Relaxed structures: amorphous Sb25Ge7Se68

A learned potential made each cell by melting and quenching, and DFT then relaxed it at 0 K.

A cell of the glass, with its volume free (Ge7Sb24Se66), relaxed in r2SCAN+rVV10:
97
Lattice="14.302 0 0 0 14.302 0 0 0 14.302" pbc="T T T"
Se 5.739 6.863 0.126
Se 2.625 6.672 0.19
Se 8.188 9.415 0.242
Sb 2.574 10.357 0.337
Se 0.207 1.585 0.447
Se 11.262 7.126 0.511
Se 9.541 13.305 0.503
Ge 10.502 9.414 0.676
Se 4.996 13.739 0.682
Sb 11.698 0.298 1.212
Ge 0.852 13.773 1.38
Se 13.859 4.735 1.911
Se 0.096 8.55 1.898
Se 13.234 12.528 1.94
Se 6.572 3.973 2.011
Se 6.525 0.238 2.338
Ge 1.994 7.172 2.418
Sb 4.742 2.164 2.492
Sb 12.169 6.563 2.906
Se 10.207 4.841 2.957
Se 10.857 9.613 3.019
Se 6.776 11.095 3.132
Se 1.424 4.989 3.301
Se 3.83 8.269 3.433
Se 2.095 14.291 3.381
Sb 11.55 2.817 3.825
Se 0.769 1.771 4.114
Se 11.115 11.836 4.153
Se 4.872 12.317 4.153
Se 9.033 1.975 4.276
Se 1.027 10.944 4.469
Se 7.443 9.68 4.745
Se 4.621 3.278 4.903
Ge 2.785 9.542 5.179
Sb 13.257 9.556 5.269
Se 0.261 7.28 5.567
Se 11.767 14.077 5.711
Se 12.418 3.956 5.979
Se 4.423 11.072 6.038
Sb 9.363 11.086 6.011
Se 7.822 13.253 6.011
Ge 9.585 0.542 6.109
Se 8.995 5.474 6.125
Sb 3.283 1.515 6.253
Se 10.395 8.427 6.408
Sb 7.658 3.329 6.635
Sb 13.904 1.961 6.818
Se 2.063 8.016 6.878
Se 5.822 7.693 7.065
Se 1.802 3.282 7.473
Sb 4.517 5.535 7.61
Se 0.923 13.512 7.692
Se 5.367 1.397 7.837
Se 13.406 10.303 7.784
Se 9.385 1.904 8.03
Sb 8.066 6.774 8.163
Ge 11.848 8.553 8.309
Se 9.952 11.493 8.506
Se 13.129 6.584 8.739
Se 6.55 10.647 8.749
Sb 12.813 13.447 8.819
Se 6.663 4.583 8.931
Se 2.735 10.464 9.078
Se 12.85 1.856 9.369
Sb 7.843 12.848 9.412
Se 4.812 14.155 9.537
Se 3.235 6.629 9.627
Sb 1.959 12.856 10.025
Se 10.632 8.779 10.301
Se 4.746 10.641 10.292
Sb 0.926 3.679 10.576
Se 10.173 4.935 10.708
Se 13.829 12.237 10.864
Sb 12.039 6.688 11.114
Se 7.004 7.973 11.14
Se 9.247 1.21 11.406
Se 1.85 1.395 11.441
Se 3.131 5.042 11.386
Sb 4.445 1.974 11.539
Se 8.27 11.553 11.692
Sb 11.446 2.887 11.808
Sb 4.621 8.258 12.171
Se 7.142 3.959 12.423
Se 1.314 9.525 12.514
Sb 10.476 12.606 12.475
Se 13.722 4.27 12.629
Se 5.679 14.221 12.772
Se 13.05 0.431 13.256
Sb 8.13 7.087 13.276
Se 11.85 10.535 13.427
Sb 8.349 1.929 13.721
Se 5.005 10.371 13.686
Sb 0.244 7.484 13.758
Se 3.645 3.261 13.885
Se 2.118 12.842 13.905
Ge 5.667 4.441 14.187
Se 10.592 3.265 14.267

A cell of the glass, with its volume free (Ge7Sb26Se70), relaxed in r2SCAN+rVV10:
103
Lattice="14.6641 0 0 0 14.6641 0 0 0 14.6641" pbc="T T T"
Se 8.195 5.898 0.071
Sb 5.109 3.863 0.209
Se 3.751 6.377 0.183
Ge 0.524 12.784 0.197
Se 14.54 7.454 0.448
Se 10.598 3.269 0.496
Se 7.404 9.662 0.648
Se 11.118 9.357 0.679
Se 2.831 2.796 1.017
Se 6.082 1.218 1.131
Ge 12.782 2.717 1.211
Sb 12.195 6.675 1.202
Sb 4.958 9.952 1.492
Se 0.716 10.818 1.579
Se 9.755 14.157 1.561
Se 0.918 14.627 1.646
Se 13.885 4.636 2.108
Se 3.053 13.737 2.144
Ge 4.133 6.221 2.492
Se 5.802 4.516 2.621
Se 8.181 12.988 2.831
Se 12.769 1.096 2.9
Ge 11.426 9.574 3.105
Sb 10.202 1.365 3.315
Se 5.152 8.131 3.404
Se 5.518 11.718 3.382
Sb 1.335 3.509 3.527
Se 12.86 7.799 3.623
Se 11.957 11.798 3.626
Se 2.27 5.894 3.965
Se 9.307 9.046 4.092
Se 3.528 2.107 4.755
Se 3.708 11.215 4.815
Sb 9.686 12.229 4.833
Se 8.622 5.845 4.941
Se 0.514 13.672 5.032
Se 5.904 2.588 5.175
Se 10.417 14.619 5.475
Se 0.06 9.808 5.594
Se 0.146 3.292 5.883
Se 8.694 3.706 5.961
Sb 11.077 6.38 6.022
Se 11.057 3.266 6.158
Se 10.41 8.97 6.217
Sb 2.879 13.908 6.212
Sb 5.472 6.627 6.261
Se 6.905 8.925 6.485
Ge 0.171 11.94 6.564
Ge 2.284 2.825 6.755
Se 5.916 13.993 6.752
Se 3.404 8.095 6.989
Sb 4.715 10.302 7.189
Se 6.223 1.633 7.283
Se 13.914 6.515 7.262
Se 3.091 4.91 7.562
Sb 13.424 9.074 7.746
Se 12.826 12.289 7.754
Se 7.593 12.567 7.781
Se 2.142 12.075 7.969
Sb 13.255 0.22 8.134
Se 2.265 1.015 8.224
Se 6.55 5.624 8.449
Se 10.338 6.214 8.62
Sb 10.325 3.532 8.753
Se 10.794 0.358 9.033
Sb 7.769 8.37 9.126
Se 9.345 10.617 9.057
Se 0.958 8.975 9.164
Se 12.826 3.493 9.646
Sb 4.648 4.071 9.551
Sb 13.091 6.068 9.772
Sb 6.676 12.979 10.212
Se 7.535 0.797 10.288
Se 1.763 3.547 10.342
Se 5.732 9.49 10.341
Sb 3.639 7.758 10.369
Se 14.159 0.051 10.554
Se 11.924 9.842 10.79
Se 0.964 5.668 10.96
Se 8.743 11.677 11.126
Sb 11.819 13.636 11.069
Sb 0.837 10.517 11.248
Se 9.049 3.912 11.601
Se 4.63 5.681 11.633
Se 5.914 1.455 11.897
Se 8.815 8.087 11.959
Se 13.534 8.883 12.095
Se 2.492 2.54 12.384
Se 2.804 9.23 12.386
Sb 11.479 3.015 12.62
Ge 9.533 5.941 12.751
Se 11.866 6.049 12.917
Se 10.948 0.395 13.027
Se 2.143 12.795 13.188
Sb 6.736 7.787 13.6
Se 5.283 12.422 13.74
Se 7.603 13.011 13.698
Sb 7.718 0.97 13.808
Se 13.01 12.415 13.94
Se 14.079 2.107 13.966
Sb 1.194 4.083 14.033
Sb 3.924 14.559 14.456
Sb 13.628 9.875 14.631

A cell of the glass, with its volume free (Ge7Sb24Se66), relaxed in r2SCAN+rVV10:
97
Lattice="14.3742 0 0 0 14.3742 0 0 0 14.3742" pbc="T T T"
Ge 1.807 7.77 0.131
Se 5.796 10.65 0.198
Ge 3.458 10.99 0.723
Se 2.866 2.051 1.045
Se 1.611 5.559 0.995
Se 13.669 13.327 1.014
Se 12.001 2.524 1.23
Sb 4.036 4.509 1.213
Se 8.356 2.332 1.383
Sb 13.441 9.828 1.427
Se 10.788 9.609 1.501
Se 5.56 6.997 1.655
Se 9.459 5.869 1.773
Se 2.497 9.19 1.958
Se 3.16 12.867 2.105
Sb 5.675 13.567 2.169
Se 12.749 4.47 2.377
Se 6.592 11.098 2.385
Ge 7.241 5.6 2.63
Se 10.195 13.729 2.643
Se 6.568 3.232 2.666
Sb 12.562 0.47 2.833
Se 1.257 1.889 2.8
Se 13.828 7.8 3.055
Se 10.271 7.098 3.581
Sb 0.737 4.258 3.784
Se 3.933 4.332 3.896
Se 13.156 11.598 3.911
Se 10.026 3.198 4.296
Sb 4.672 6.842 4.327
Ge 10.912 12.142 4.255
Se 5.246 14.291 4.608
Se 9.04 10.733 4.714
Se 7.194 6.428 4.82
Sb 11.483 5.222 4.989
Se 3.341 10.081 5.18
Sb 14.238 9.09 5.264
Se 2.338 12.204 5.411
Sb 7.651 0.409 5.453
Sb 1.34 0.879 5.725
Se 5.615 10.242 5.745
Se 14.099 2.909 5.864
Se 1.129 6.896 6.235
Se 11.94 8.428 6.263
Ge 9.238 3.304 6.544
Se 11.107 13.074 6.463
Se 6.99 2.591 6.723
Se 3.471 1.857 6.779
Ge 9.165 11.778 6.886
Se 9.774 5.502 7.184
Se 4.525 6.134 7.173
Se 7.367 13.176 7.485
Se 10.697 1.809 7.684
Ge 1.952 12.222 7.78
Se 6.367 7.405 7.948
Sb 2.632 8.262 7.859
Se 5.752 9.708 8.043
Se 0.445 14.106 8.076
Sb 12.095 10.233 8.203
Se 9.486 10.237 8.637
Se 0.934 10.305 8.655
Se 3.834 12.86 9.055
Sb 2.803 0.935 9.203
Sb 11.643 3.676 9.238
Sb 13.732 6.505 9.234
Se 1.4 3.534 9.327
Sb 3.613 4.766 10.099
Se 1.803 7.126 10.106
Se 13.067 1.701 10.215
Se 5.007 2.142 10.189
Se 12.413 8.532 10.174
Se 9.332 3.464 10.494
Sb 10.444 0.075 10.713
Sb 8.166 6.816 10.679
Se 11.671 12.052 10.931
Se 7.989 13.596 10.913
Se 13.168 5.395 11.541
Se 7.313 9.119 11.476
Se 13.789 12.78 11.573
Se 1.902 0.58 11.762
Sb 0.375 3.252 11.769
Se 3.768 9.839 11.973
Se 10.225 6.943 12.42
Se 2.917 4.465 12.522
Se 6.953 5.389 12.548
Sb 4.133 1.623 12.645
Se 4.99 13.512 12.736
Sb 9.336 4.353 12.923
Se 3.664 7.646 12.971
Se 2.213 11.172 13.066
Se 10.753 0.394 13.282
Sb 13.341 0.439 13.299
Sb 7.461 13.716 13.419
Se 7.4 2.025 13.605
Se 14.037 8.178 13.699
Sb 8.444 8.493 13.764
Se 10.023 10.554 13.829

A cell of the glass, with its volume free (Ge7Sb26Se70), relaxed in r2SCAN+rVV10:
103
Lattice="14.6484 0 0 0 14.6484 0 0 0 14.6484" pbc="T T T"
Se 12.101 7.474 0.094
Sb 5.635 9.773 0.12
Se 9.724 14.059 0.122
Se 1.131 5.356 0.379
Se 4.484 0.471 0.679
Se 8.262 4.655 0.688
Ge 12.461 9.77 0.849
Sb 2.572 2.259 1.009
Se 4.393 4.078 1.043
Se 6.483 12.322 1.003
Se 14.42 10.959 1.128
Ge 5.926 2.273 1.228
Se 7.766 8.544 1.484
Sb 10.062 3.053 1.715
Sb 2.622 7.564 1.716
Sb 13.47 3.98 1.861
Sb 9.152 10.799 1.871
Se 4.065 9.951 2.103
Se 13.469 1.328 2.24
Se 0.308 8.299 2.753
Se 11.31 9.63 2.933
Se 7.022 2.292 3.35
Se 11.375 4.659 3.29
Se 5.622 6.131 3.325
Sb 7.534 14.311 3.449
Se 1.273 13.323 3.532
Se 2.374 2.359 3.637
Se 11.811 13.36 3.552
Ge 0.524 0.897 3.827
Se 0.235 6.211 3.983
Se 3.399 6.531 4.02
Sb 6.5 8.499 3.979
Sb 13.838 11.753 4.001
Se 7.991 11.274 4.148
Se 5.114 13.767 4.175
Se 8.724 7.115 4.536
Sb 11.891 0.842 5.252
Se 13.198 6.792 5.504
Sb 10.149 12.096 5.69
Se 10.064 8.481 5.83
Se 8.773 14.415 5.759
Se 14.386 1.195 6.034
Se 3.871 11.328 5.986
Sb 4.101 0.543 6.091
Se 5.147 2.909 6.243
Se 0.905 9.744 6.232
Se 9.888 4.357 6.456
Se 0.984 4.142 6.747
Se 13.45 12.1 6.813
Ge 0.11 7.672 7.034
Se 6.281 8.768 7
Sb 6.291 11.507 7.037
Se 11.786 13.727 7.278
Se 1.985 6.191 7.384
Se 10.072 2.29 7.584
Se 5.87 14.374 7.897
Se 8.324 5.316 7.968
Sb 2.792 10.212 8.007
Sb 8.652 8.625 8.082
Se 9.242 11.185 8.247
Se 13.79 3.855 8.323
Se 2.059 12.81 8.496
Sb 4.247 3.561 8.62
Se 2.513 1.626 9.141
Se 13.732 7.814 9.148
Se 5.449 11.167 9.53
Sb 10.518 5.519 9.564
Se 11.008 2.868 9.692
Se 13.925 0.279 9.754
Sb 4.365 13.539 9.837
Se 6.064 6.517 9.936
Sb 0.148 5.543 10.032
Se 6.226 2.717 10.108
Sb 8.275 13.086 10.518
Ge 0.659 13.213 10.475
Se 10.643 8.435 10.869
Se 6.934 8.419 10.992
Se 14.143 11.207 11.002
Se 10.842 13.432 11.039
Se 1.363 9.828 11.251
Se 12.767 5.322 11.693
Sb 2.696 1.613 11.78
Se 3.407 4.662 11.843
Se 9.173 5.109 11.788
Sb 6.076 4.645 11.853
Sb 12.986 1.248 12.028
Sb 3.361 7.221 12.075
Se 6.855 0.012 12.284
Sb 12.854 7.889 12.304
Se 8.031 11.247 12.34
Se 2.046 13.784 12.307
Se 0.457 2.689 12.523
Sb 8.936 7.561 12.58
Se 4.271 11.3 12.964
Ge 11.272 12.981 13.338
Se 1.065 7.076 13.438
Se 2.231 10.364 13.457
Se 11.144 10.606 13.671
Se 13.428 13.882 13.663
Ge 7.724 13.099 13.829
Se 5.053 7.195 14.009
Se 7.606 2.668 14.182
Se 11.872 3.489 14.499

A cell of the glass, with its volume free (Ge7Sb24Se66), relaxed in r2SCAN+rVV10:
97
Lattice="14.3841 0 0 0 14.3841 0 0 0 14.3841" pbc="T T T"
Sb 13.753 5.696 0.074
Ge 11.811 8.402 0.126
Se 11.786 10.762 0.09
Se 12.945 0.72 0.447
Se 11.511 4.402 0.409
Se 9.558 7.54 0.481
Se 2.362 1.94 0.635
Se 2.555 4.314 0.691
Se 5.954 1.924 0.852
Se 13.932 11.281 0.902
Sb 7.558 13.384 0.873
Se 3.43 9.614 1.235
Se 9.26 2.046 1.336
Sb 6.426 4.511 1.307
Se 7.547 10.796 1.347
Se 13.126 7.578 1.921
Se 2.098 12.836 2.644
Se 14.298 3.673 2.662
Sb 4.355 11.443 2.83
Se 6.308 7.734 2.9
Sb 11.746 4.42 2.969
Se 10.8 1.915 3.138
Sb 1.798 9.128 3.247
Se 4.95 4.141 3.394
Se 9.847 8.767 3.39
Se 2.35 6.595 3.532
Sb 8.539 11.18 3.701
Se 8.662 5.081 3.807
Se 12.617 11.228 3.838
Ge 4.662 6.439 4.014
Se 10.717 12.591 3.983
Se 7.64 13.681 3.969
Se 2.413 1.774 4.65
Ge 0.277 2.768 4.793
Ge 11.583 9.357 4.922
Se 3.649 9.985 4.873
Sb 1.594 13.684 5.019
Se 12.928 1.174 5.228
Sb 7.713 7.627 5.155
Se 13.205 7.714 5.299
Se 6.497 2.055 5.406
Sb 8.861 3.258 5.552
Se 7.131 10.313 5.599
Se 5.286 6.763 6.281
Se 14.141 4.352 6.505
Se 3.661 12.939 6.486
Sb 7.339 14.174 6.53
Se 9.913 0.289 6.891
Sb 11.97 2.915 6.946
Se 0.12 11.006 6.918
Se 10.739 9.902 7.026
Se 1.8 7.997 7.343
Se 2.705 4.072 7.745
Sb 5.571 3.951 7.805
Sb 12.802 8.449 7.82
Se 8.229 4.598 7.905
Se 2.972 0.12 8.123
Se 11.331 6.192 8.118
Sb 13.832 13.336 8.06
Sb 2.019 10.345 8.576
Se 5.88 1.607 9.034
Se 8.277 11.994 9.074
Se 12.573 1.714 9.156
Sb 3.265 6.885 9.162
Se 7.889 7.967 9.169
Sb 10.477 0.058 9.515
Se 2.012 2.708 9.454
Se 1.533 13.355 9.651
Ge 10.046 7.147 9.829
Sb 8.138 2.482 9.923
Se 12.182 12.49 9.86
Ge 8.654 9.965 10.234
Se 5.298 5.083 10.323
Se 0.183 9.882 10.367
Se 1.203 6.42 10.622
Se 4.634 8.706 10.561
Se 10.904 9.252 10.621
Sb 6.415 12.5 11.035
Se 9.82 5.568 11.591
Se 3.654 10.62 11.565
Sb 2.014 4.166 11.666
Se 7.707 0.387 11.77
Se 6.806 3.848 11.776
Se 13.811 3.853 12.022
Se 10.884 1.987 12.094
Se 7.539 10.519 12.266
Sb 13.564 1.246 12.359
Sb 1.471 9.632 12.628
Sb 5.436 1.403 12.731
Se 12.916 7.411 12.66
Se 8.513 7.113 12.824
Se 2.023 1.12 12.868
Se 0.758 12.003 13.4
Se 5.376 13.136 13.732
Se 9.742 13.094 13.844
Se 4.462 5.205 14.046
Ge 10.67 0.868 14.161

A cell of the glass, with its volume free (Ge7Sb26Se70), relaxed in r2SCAN+rVV10:
103
Lattice="14.5679 0 0 0 14.5679 0 0 0 14.5679" pbc="T T T"
Ge 8.029 9.122 0.193
Se 14.307 1.916 0.444
Se 4.03 3.231 0.636
Se 10.977 0.102 0.932
Sb 11.467 5.322 1.04
Se 7.356 1.781 1.226
Se 0.784 7.746 1.153
Se 9.17 10.849 1.361
Se 2.79 6.523 1.517
Se 11.578 7.885 1.677
Se 3.891 9.716 1.767
Se 7.024 7.82 1.907
Se 2.902 11.835 1.887
Se 2.676 0.322 2.436
Se 1.311 2.279 2.412
Se 13.553 4.853 2.509
Sb 12.388 11.75 2.516
Se 7.295 11.75 2.571
Ge 6.009 9.728 2.9
Se 13.936 13.808 2.956
Se 14.079 10.088 3.519
Se 5.724 4.645 3.82
Se 9.976 5.082 3.814
Ge 11.019 7.207 3.858
Sb 4.98 0.934 3.978
Se 11.036 1.67 4.089
Sb 1.508 11.615 4.173
Se 0.26 2.178 4.548
Sb 3.262 4.397 4.489
Se 2.442 9.122 4.557
Se 10.94 12.513 4.581
Sb 12.358 3.905 4.669
Se 9.974 9.225 4.709
Se 5.144 13.118 4.738
Ge 12.386 14.376 4.683
Se 7.856 2.298 5.107
Se 5.731 9.227 5.208
Se 12.687 7.132 5.544
Sb 7.87 10.57 5.845
Se 3.662 2.206 5.905
Sb 6.344 4.023 6.325
Se 8.104 6.034 6.522
Se 3.613 6.085 6.473
Se 1.585 8.893 6.762
Se 13.24 14.216 6.878
Sb 9.524 1.675 7.036
Sb 10.668 8.027 7.121
Se 0.839 11.032 7.283
Sb 13.938 2.14 7.504
Se 0.168 5.242 7.609
Sb 5.673 12.317 7.646
Se 10.652 4.041 7.662
Se 12.151 10.164 7.707
Se 9.013 13.16 7.668
Se 3.456 13.654 7.994
Se 8.224 9.555 8.214
Sb 2.601 4.729 8.445
Sb 6.805 7.254 8.425
Se 4.406 10.113 8.419
Se 6.086 0.9 8.474
Sb 11.218 12.503 8.74
Se 7.851 2.429 8.945
Se 1.107 1.163 9.17
Se 12.028 2.821 9.17
Sb 2.508 11.594 9.371
Se 11.554 6.743 9.597
Se 0.351 8.252 9.892
Sb 13.878 5.808 10.023
Se 3.098 6.737 10.038
Se 8.416 6.063 10.118
Se 5.146 5.569 10.275
Sb 12.597 9.358 10.338
Se 6.508 12.081 10.33
Sb 4.22 0.834 10.48
Se 13.925 11.767 10.587
Sb 8.535 13.803 10.714
Se 9.952 11.578 10.875
Se 4.666 12.992 11.481
Se 11.598 14.499 11.606
Sb 0.483 1.441 11.741
Se 1.611 3.787 11.918
Se 5.83 8.389 11.935
Se 5.976 2.093 12.13
Ge 7.658 6.831 12.221
Se 11.923 2.056 12.585
Se 2.366 14.562 12.611
Ge 14.528 11.13 12.78
Se 2.183 10.309 12.93
Se 9.685 2.714 13.002
Sb 4.692 4.549 12.991
Sb 1.088 7.923 13.113
Se 12.909 5.3 13.332
Se 9.481 7.897 13.335
Se 6.554 10.231 13.258
Se 13.266 9.167 13.353
Se 8.04 13.521 13.354
Se 7.154 5.093 13.741
Sb 11.401 12.839 13.686
Se 3.965 7.053 14.116
Sb 0.546 4.328 14.329
Se 14.023 12.901 14.26
Ge 9.006 0.856 14.391
Sb 5.192 1.034 14.422
